Relaxed point defects in MgLiAs (F-43m)

Each is one defect in a periodic cell, named by the atoms that it adds and removes. Nearby atoms may have rearranged, and its site needn't be the most stable one. Unless it was free, the lattice is the bulk crystal's, which may come from another functional.

Ge in place of one As atom (As15GeLi16Mg16, charge +1, atomic moments summing to 0.9 μB), relaxed in r2SCAN+rVV10:
48
Lattice="-6.1478 6.1478 -6.1478 6.1478 6.1478 -6.1478 -6.1478 -6.1478 -6.1478" pbc="T T T"
As -4.611 4.642 -13.869
Mg -9.112 3.107 -12.324
Li -6.136 3.079 -12.304
Mg -3.081 3.078 -12.309
Li -0.085 3.081 -12.317
Mg 0.008 6.145 -12.284
Li -3.078 6.16 -12.292
Mg -3.079 9.205 -12.3
Li 0.007 9.215 -12.285
Ge -10.758 1.531 -10.767
As -4.61 1.536 -10.762
As -7.657 4.621 -10.758
As -1.559 4.616 -10.767
As -4.61 7.683 -10.762
Mg -9.112 -0.027 -9.191
Li -6.136 -0.006 -9.219
Mg -3.08 -0.01 -9.219
Li -0.085 -0.02 -9.217
Li -9.138 3.08 -9.219
Mg -6.14 3.081 -9.217
Li -3.084 3.078 -9.22
Mg -0.107 3.108 -9.19
Mg -3.08 6.161 -9.224
Li 0.009 6.154 -9.238
Li -3.081 9.207 -9.232
Mg 0.006 9.222 -9.241
As -4.611 -1.571 -7.656
As -7.656 1.54 -7.676
As -1.558 1.531 -7.682
As -4.609 4.641 -7.656
As 1.538 4.577 -7.721
As -1.513 7.678 -7.696
As 4.584 7.687 -7.701
Mg 0.008 0.014 -6.153
Li -2.987 6.127 -6.171
Mg 0.008 6.14 -6.158
Li 3.063 6.141 -6.158
Mg 6.04 6.122 -6.176
Li -3.078 0.006 -6.138
Mg -3.08 3.074 -6.137
Li 0.009 3.06 -6.144
As -4.61 1.536 -4.615
As -1.514 4.602 -4.62
As 4.584 4.597 -4.611
Mg -3.079 -0.002 -3.093
Li 0.007 0.013 -3.083
Li -3.081 3.066 -3.091
Mg 0.006 3.057 -3.076

Ge in place of one As atom (As15GeLi16Mg16, atomic moments summing to 0.5 μB), relaxed in r2SCAN+rVV10:
48
Lattice="-6.1478 6.1478 -6.1478 6.1478 6.1478 -6.1478 -6.1478 -6.1478 -6.1478" pbc="T T T"
Li -6.168 6.113 -15.403
As -7.693 1.536 -13.814
As -1.536 1.534 -13.822
As -4.61 4.607 -13.843
Mg -0.051 -0.036 -12.257
Li -6.147 3.08 -12.294
Mg -3.077 3.079 -12.298
Li -0.021 3.093 -12.272
Mg -6.134 6.156 -12.308
Li -3.082 6.154 -12.309
Mg -3.082 9.204 -12.308
Li -0.004 9.209 -12.295
Ge -10.749 1.531 -10.764
As -4.611 1.535 -10.762
As -1.572 4.648 -10.768
As -4.61 7.683 -10.762
As -1.573 10.717 -10.758
Mg -9.191 -0.043 -9.261
Li -9.175 3.089 -9.259
Mg -0.048 3.12 -9.269
Li -6.147 -0.008 -9.227
Mg -3.076 -0.009 -9.23
Mg -6.146 3.081 -9.225
Li -3.073 3.083 -9.227
Mg -3.084 6.161 -9.217
Li -0.004 6.16 -9.227
Mg -0.004 9.216 -9.223
As -4.611 -1.535 -7.681
As -7.686 1.534 -7.703
As -1.528 1.537 -7.712
As -4.61 4.62 -7.668
As 1.537 4.598 -7.71
Mg -6.15 0.004 -6.153
Li -3.069 0.012 -6.152
Li 0.01 3.061 -6.16
Li 3.073 6.137 -6.151
Mg -3.046 -3.022 -6.113
Mg -3.068 3.068 -6.148
Li -3.028 6.116 -6.122
Mg 0.002 6.137 -6.149
As -1.5 -1.498 -4.609
As -4.61 1.536 -4.614
As -1.501 4.569 -4.62
Mg -3.069 0.003 -3.081
Li 0.008 0.011 -3.068
Li -3.071 3.061 -3.076
Mg 0.011 3.062 -3.069
Li 3.063 3.066 -3.068

Ge in place of one As atom (As15GeLi16Mg16, charge +2, atomic moments summing to 1.4 μB), relaxed in r2SCAN+rVV10:
48
Lattice="-6.1478 6.1478 -6.1478 6.1478 6.1478 -6.1478 -6.1478 -6.1478 -6.1478" pbc="T T T"
As -7.678 4.614 -16.904
Mg -2.984 6.042 -15.27
Li -6.219 6.075 -15.302
As -4.622 4.605 -13.832
Mg -6.152 0.006 -12.292
Li -3.072 0.003 -12.295
Li -6.149 3.067 -12.294
Mg -3.069 3.066 -12.292
Li -3.089 6.156 -12.276
Mg -3.08 9.21 -12.287
Ge -10.757 1.536 -10.762
As -4.61 1.536 -10.762
As -1.53 4.605 -10.768
As -4.61 7.683 -10.762
Li -6.132 6.155 -9.25
Li -6.149 0.004 -9.231
Mg -3.069 0.006 -9.232
Li -9.147 3.146 -9.152
Mg -6.151 3.066 -9.231
Li -3.07 3.066 -9.232
Mg -3.08 6.158 -9.236
Li 0.017 6.168 -9.234
Mg 0.008 9.209 -9.237
Li 3.059 9.197 -9.234
Mg -0.087 3.175 -9.123
As -7.678 -4.606 -7.684
As -4.622 -1.534 -7.693
As -7.69 1.541 -7.693
As -1.53 1.53 -7.693
As -4.596 4.604 -7.693
As 1.548 4.614 -7.685
As -1.542 7.677 -7.685
Mg -2.984 -2.972 -6.256
Mg -6.237 6.041 -6.257
Li -6.219 -3.004 -6.223
Li -3.003 6.076 -6.222
Mg -6.141 0.011 -6.14
Li -3.089 0.022 -6.142
Mg 0.007 0.01 -6.14
Li -6.131 3.048 -6.143
Mg -3.08 3.062 -6.14
Li 0.017 3.064 -6.13
As -1.543 -1.543 -4.609
As -4.61 1.536 -4.614
As -1.542 4.613 -4.621
Mg -3.08 0.011 -3.088
Mg 0.008 3.061 -3.089
Li 3.059 3.064 -3.101

Ge in place of one As atom (As35GeLi36Mg36, charge -1), relaxed in r2SCAN+rVV10:
108
Lattice="0 -6.1478 12.2956 12.2956 0 6.1478 -6.1478 12.2956 0" pbc="T T T"
Mg 0.03 0.033 0.033
Li -3.077 6.156 0.004
Ge 1.536 1.536 1.537
As -1.554 4.631 1.539
Li 0.028 0.025 3.048
Mg 3.043 0.032 3.044
Mg 0.033 3.044 3.042
Li 3.045 3.046 3.046
Li 6.131 -0.006 3.076
Li -0.002 6.132 3.077
Mg 3.079 6.133 3.075
Mg -3.078 6.16 3.07
Li -3.072 9.236 3.079
Mg 0.005 9.212 3.07
As 1.538 -1.554 4.631
As -1.55 1.541 4.627
As 4.631 1.536 4.629
As 1.536 4.628 4.626
As -1.538 7.685 4.617
As 4.61 7.684 4.611
As 1.537 10.753 4.61
Mg -0.003 -0.001 6.135
Li 3.079 -0.003 6.132
Li 9.236 -0.004 6.146
Li -0.003 3.078 6.131
Mg 3.079 3.08 6.132
Mg 9.236 3.08 6.147
Li 3.07 6.149 6.147
Mg 6.149 6.156 6.148
Li -0.001 9.221 6.148
Li 6.142 9.238 6.146
Li 0.003 -3.078 6.157
Mg 6.159 0.006 6.154
Mg -3.074 3.072 6.153
Li 6.157 3.069 6.151
Li -3.073 6.147 6.155
Mg 0.004 6.15 6.153
Mg -3.079 9.217 6.159
Mg 3.072 9.218 6.152
As 4.616 -1.536 7.685
As 1.538 1.544 7.67
As 7.699 1.54 7.692
As -1.538 4.612 7.686
As 4.616 4.615 7.686
As -4.614 7.678 7.699
As 1.537 7.683 7.687
As 7.677 7.699 7.687
As 4.593 10.744 7.685
Mg -0.005 -3.072 9.236
Li 3.076 -3.073 9.237
Li 0.004 0.002 9.213
Mg 3.07 0.006 9.211
Li 6.155 -0.002 9.221
Mg 9.238 0 9.227
Li -3.078 3.072 9.22
Mg 0 3.073 9.215
Li 3.075 3.073 9.214
Mg 6.156 3.077 9.222
Li 9.24 3.078 9.227
Mg -3.073 6.144 9.238
Mg 3.074 6.148 9.223
Li -0.001 6.15 9.22
Li 6.148 6.155 9.223
Mg 0.004 9.219 9.221
Li 3.07 9.221 9.218
Mg 6.143 9.239 9.227
As 1.539 -1.52 10.739
As -4.615 4.594 10.744
As -1.524 7.686 10.743
As 7.686 -1.536 10.758
As -1.536 1.538 10.754
As 4.615 1.539 10.753
As 1.537 4.606 10.756
As 7.684 4.617 10.763
As 4.606 7.684 10.764
Li 0.027 -3.1 12.322
Mg 3.042 -3.105 12.328
Li 6.13 -3.072 12.29
Mg 9.214 -3.073 12.297
Mg -0.002 -0.012 12.291
Li 3.079 -0.018 12.29
Mg 6.154 0.002 12.299
Li 9.221 0.003 12.296
Mg -3.073 3.088 12.293
Li 0.002 3.064 12.299
Mg 3.073 3.067 12.294
Li 6.148 3.073 12.296
Mg -0.018 6.145 12.292
Li 3.065 6.146 12.296
Mg 6.146 6.149 12.304
Li -3.104 6.172 12.323
As 7.669 -4.612 13.826
As 4.628 -1.522 13.829
As 10.754 -1.538 13.832
As 1.543 1.523 13.83
As 7.685 1.537 13.832
As -1.52 4.591 13.834
As 4.605 4.607 13.831
Mg 6.134 -3.07 15.372
Li 9.212 -3.079 15.367
Li 6.147 0.001 15.366
Mg 9.222 0 15.37
Li 3.073 3.066 15.37
Mg 6.151 3.069 15.369
Li 6.142 6.142 15.387
Mg 3.062 6.153 15.365
As 10.738 -4.613 16.889
As 7.684 -1.532 16.908
